Relaxed crystal structures

CuTiF6 (P-1), relaxed in r2SCAN+rVV10:
{"group": "P-1", "cell": {"a": 4.866, "b": 4.944, "c": 5.264, "alpha": 63, "beta": 89.6, "gamma": 61.79}, "sites": [["Cu", "1a", 0, 0, 0], ["Ti", "1f", 0.5, 0, 0.5], ["F", "2i", 0.1289, 0.1292, 0.2498], ["F", "2i", 0.2463, 0.1394, 0.7418], ["F", "2i", 0.4175, 0.4549, 0.2711]]}

CuTiF6 (P-1), relaxed in HSE06:
{"group": "P-1", "cell": {"a": 5.283, "b": 5.444, "c": 5.347, "alpha": 61.59, "beta": 90.01, "gamma": 61.51}, "sites": [["Cu", "1a", 0, 0, 0], ["Ti", "1f", 0.5, 0, 0.5], ["F", "2i", 0.1937, 0.0536, 0.2595], ["F", "2i", 0.2607, 0.0527, 0.754], ["F", "2i", 0.333, 0.4485, 0.2766]]}

NiPtF6 (R-3), relaxed in r2SCAN+rVV10:
{"group": "R-3", "cell": {"a": 4.845, "c": 13.614}, "sites": [["Ni", "3a", 0, 0, 0], ["Pt", "3b", 0, 0, 0.5], ["F", "18f", 0.0036, 0.3413, 0.2497]]}

ZnPtF6 (R-3), relaxed in r2SCAN+rVV10:
{"group": "R-3", "cell": {"a": 4.887, "c": 13.786}, "sites": [["Zn", "3a", 0, 0, 0], ["Pt", "3b", 0, 0, 0.5], ["F", "18f", 0.0082, 0.3458, 0.2489]]}

Mn2TeO6 (P42/mnm), relaxed in r2SCAN+rVV10:
{"group": "P4_2/mnm", "cell": {"a": 4.656, "c": 8.892}, "sites": [["Mn", "4e", 0, 0, 0.3351], ["Te", "2a", 0, 0, 0], ["O", "4f", 0.3006, 0.3006, 0], ["O", "8j", 0.3113, 0.3113, 0.3337]]}

Mn2TeO6 (P42/mnm), relaxed in r2SCAN+U:
{"group": "P4_2/mnm", "cell": {"a": 4.718, "c": 8.861}, "sites": [["Mn", "4e", 0, 0, 0.3349], ["Te", "2a", 0, 0, 0], ["O", "4f", 0.2996, 0.2996, 0], ["O", "8j", 0.3147, 0.3147, 0.3348]]}

Rb3Pd4F12 (Im-3m), relaxed in r2SCAN+rVV10:
{"group": "Im-3m", "cell": {"a": 8.418}, "sites": [["Rb", "6b", 0, 0.5, 0.5], ["Pd", "8c", 0.25, 0.25, 0.25], ["F", "24h", 0, 0.2567, 0.2567]]}

MoF3 (R-3c), relaxed in r2SCAN+rVV10:
{"group": "R-3c", "cell": {"a": 5.048, "c": 14.618}, "sites": [["Mo", "6b", 0, 0, 0], ["F", "18e", 0.3482, 0, 0.25]]}

InF3 (R-3c), relaxed in r2SCAN+rVV10:
{"group": "R-3c", "cell": {"a": 5.129, "c": 14.721}, "sites": [["In", "6b", 0, 0, 0], ["F", "18e", 0.348, 0, 0.25]]}
